Relaxed crystal structures

Ho5Ni2Sb (I4/mcm), relaxed in r2SCAN:
{"group": "I4/mcm", "cell": {"a": 7.58, "c": 13.132}, "sites": [["Ho", "4c", 0, 0, 0], ["Ho", "16l", 0.1564, 0.6564, 0.136], ["Ni", "8h", 0.3691, 0.8691, 0], ["Sb", "4a", 0, 0, 0.25]]}

Pr3NiTe (P21/m), relaxed in r2SCAN:
{"group": "P2_1/m", "cell": {"a": 8.251, "b": 4.124, "c": 8.939, "beta": 103.99}, "sites": [["Pr", "2e", 0.0742, 0.25, 0.2628], ["Pr", "2e", 0.3018, 0.25, 0.943], ["Pr", "2e", 0.6853, 0.25, 0.4079], ["Ni", "2e", 0.0592, 0.25, 0.5793], ["Te", "2e", 0.6114, 0.25, 0.7633]]}

Pr3NiTe (Cmcm), relaxed in r2SCAN:
{"group": "Cmcm", "cell": {"a": 3.919, "b": 14.162, "c": 11.337}, "sites": [["Pr", "4c", 0, 0.4044, 0.25], ["Pr", "8f", 0, 0.1623, 0.0957], ["Ni", "4c", 0, 0.7585, 0.25], ["Te", "4b", 0, 0.5, 0]]}
